Relaxed surfaces of AlInPd3Pt (Pmn21)

Miller indices refer to the conventional cell with roughly a = 4.1 Å, b = 5.6 Å, c = 8.1 Å. A slab's termination, or an adsorbate's site, needn't be the most stable one. Unless it was free, the lattice is the bulk crystal's, which may come from another functional.

A (120) slab (10 Al, 10 In, 30 Pd and 10 Pt atoms), relaxed in r2SCAN+rVV10:
60
Lattice="8.0135 0 0 0 9.9624 0 0 0 24.3118" pbc="T T F"
In 4.828 6.446 7.062
Pd 5.755 3.922 7.298
Pd 6.263 9.107 7.298
Al 7.151 1.52 7.433
Pt 4.579 1.426 7.477
Pd 7.461 6.185 7.536
In 0.865 8.466 7.633
Pd 3.494 8.663 7.717
Pd 1.775 1.081 7.813
Pt 0.492 3.613 7.844
Al 3.079 3.479 7.883
Pd 2.263 5.978 7.88
Pd 5.813 7.388 9.492
Pd 6.225 2.522 9.593
Pt 4.526 4.907 9.55
Al 7.177 4.915 9.619
In 4.845 9.883 9.625
Pd 7.508 9.729 9.724
Pd 3.419 2.147 10.036
Al 3.176 7.06 10.026
Pt 0.555 7.07 10.087
In 0.794 2.034 10.153
Pd 1.811 4.528 10.153
Pd 2.233 9.474 10.204
Pd 6.237 5.906 11.768
Pd 5.804 0.886 11.885
In 4.811 3.411 11.874
Pt 4.543 8.32 11.882
Al 7.173 8.36 11.857
Pd 7.45 3.193 12.139
Pd 3.443 5.655 12.173
Pt 0.536 0.528 12.43
In 0.804 5.437 12.438
Pd 1.797 7.962 12.427
Al 3.167 0.488 12.455
Pd 2.23 2.942 12.543
Pd 6.239 9.336 14.108
Pt 4.562 1.778 14.225
Pd 5.818 4.32 14.159
In 4.801 6.814 14.159
Al 7.183 1.788 14.286
Pd 7.426 6.701 14.276
Pd 3.501 9.081 14.588
Al 3.17 3.933 14.693
Pd 2.218 6.326 14.719
In 0.838 8.928 14.687
Pd 1.807 1.46 14.82
Pt 0.519 3.941 14.761
Pd 6.27 2.87 16.432
Al 7.086 5.369 16.428
Pt 4.499 5.235 16.468
Pd 5.781 7.767 16.498
Pd 7.501 0.185 16.594
In 4.872 0.382 16.679
Pd 3.454 2.663 16.776
Pt 0.572 7.422 16.834
Al 3.144 7.328 16.879
Pd 1.748 4.926 17.014
Pd 2.256 9.703 17.014
In 0.821 2.402 17.25

A (103) slab (10 Al, 10 In, 30 Pd and 10 Pt atoms), relaxed in r2SCAN+rVV10 with the first 12 atoms held:
60
Lattice="5.5772 0 0 0 14.7493 0 0 0 23.7075" pbc="T T F"
Al 0.353 2.158 11.682
Pt 5.214 4.639 11.716
Pd 1.063 7.058 11.655
Al 5.224 9.533 11.682
Pt 0.364 12.013 11.716
Pd 4.514 14.432 11.655
Pd 3.411 2.318 11.929
Pd 2.166 9.693 11.929
In 2.489 4.8 11.965
In 3.088 12.175 11.965
Pd 3.926 7.315 12.052
Pd 1.651 14.689 12.052
In 3.141 4.427 7.183
In 2.437 11.801 7.183
Pd 4.554 6.73 7.311
Pd 1.023 14.105 7.311
Al 5.167 1.778 7.412
Pd 2.21 1.914 7.437
Pt 0.389 4.245 7.382
Al 0.41 9.152 7.412
Pd 3.367 9.289 7.437
Pt 5.188 11.62 7.382
Pd 1.691 6.867 7.546
Pd 3.886 14.241 7.546
Pd 4.434 3.169 9.435
Pd 1.143 10.543 9.435
Al 0.371 5.666 9.463
Al 5.206 13.04 9.463
Pt 0.4 0.743 9.555
Pd 3.382 5.735 9.645
Pt 5.178 8.118 9.555
Pd 2.196 13.109 9.645
In 3.101 0.871 9.707
In 2.477 8.245 9.707
Pd 1.63 3.401 9.804
Pd 3.948 10.776 9.804
Pt 5.202 1.173 13.91
Pd 1.055 3.6 13.894
Al 5.218 6.079 13.923
Pt 0.375 8.548 13.91
Pd 4.522 10.975 13.894
Al 0.36 13.454 13.923
In 2.472 1.346 14.205
Pd 2.183 6.216 14.196
In 3.105 8.721 14.205
Pd 3.395 13.59 14.196
Pd 3.903 3.899 14.301
Pd 1.675 11.274 14.301
Pd 1.044 0.186 16.135
Al 5.306 2.6 16.05
Pt 0.315 5.085 16.13
Pd 4.534 7.561 16.135
Al 0.271 9.975 16.05
Pt 5.262 12.459 16.13
Pd 3.912 0.486 16.379
Pd 2.229 2.818 16.403
Pd 1.665 7.861 16.379
Pd 3.349 10.193 16.403
In 3.116 5.347 16.648
In 2.461 12.722 16.648

A (010) slab (4 Al, 4 In, 12 Pd and 4 Pt atoms), relaxed in r2SCAN+rVV10:
24
Lattice="4.1275 0 0 0 8.0135 0 0 0 24.8958" pbc="T T F"
In 2.064 3.198 7.199
Pd 2.064 0.513 7.699
Pd 2.064 5.73 8.11
Pd 0 2.204 8.586
Pt 0 7.464 9.23
Al 0 4.886 9.34
Al 2.064 0.813 10.085
Pt 2.064 3.465 10.052
Pd 2.064 6.232 10.755
Pd 0 1.8 11.295
Pd 0 4.591 11.88
In 0 7.232 12.1
In 2.064 3.226 12.796
Pd 2.064 0.584 13.016
Pd 2.064 5.807 13.601
Pd 0 2.225 14.141
Al 0 4.819 14.811
Pt 0 7.472 14.844
Al 2.064 0.88 15.556
Pt 2.064 3.458 15.665
Pd 2.064 6.211 16.31
Pd 0 1.723 16.786
Pd 0 4.52 17.197
In 0 7.205 17.696

A (011) slab (6 Al, 6 In, 18 Pd and 6 Pt atoms), relaxed in r2SCAN+rVV10 with the first 12 atoms held:
36
Lattice="4.1275 0 0 0 9.7633 0 0 0 27.2754" pbc="T T F"
Al 0 3.581 11.748
Pd 2.064 5.512 12.129
Pd 0 1.009 12.673
In 0 7.12 12.748
Pd 2.064 8.779 12.717
Pt 2.064 2.861 13.122
Pd 0 4.778 13.983
Al 2.064 0.696 14.616
Pd 2.064 6.759 14.749
Pt 0 8.92 14.814
Pd 0 2.171 15.171
In 2.064 4.173 15.528
Al 0 0.316 7.575
Pd 2.064 2.142 7.698
In 0 4.004 7.904
Pd 0 7.522 8.148
Pd 2.064 5.669 8.18
Pt 2.064 9.331 8.647
Pd 0 1.82 9.56
Pd 2.064 3.654 10.115
Al 2.064 7.234 10.106
Pt 0 5.677 10.22
Pd 0 8.772 10.612
In 2.064 1.005 10.96
Al 0 6.792 16.344
Pd 2.064 8.696 16.715
Pd 2.064 2.155 17.223
Pd 0 4.22 17.205
In 0 0.514 17.416
Pt 2.064 6.051 17.701
Pd 0 7.924 18.623
Al 2.064 3.844 19.145
Pd 2.064 0.206 19.276
Pt 0 2.449 19.308
Pd 0 5.363 19.676
In 2.064 7.265 20.201
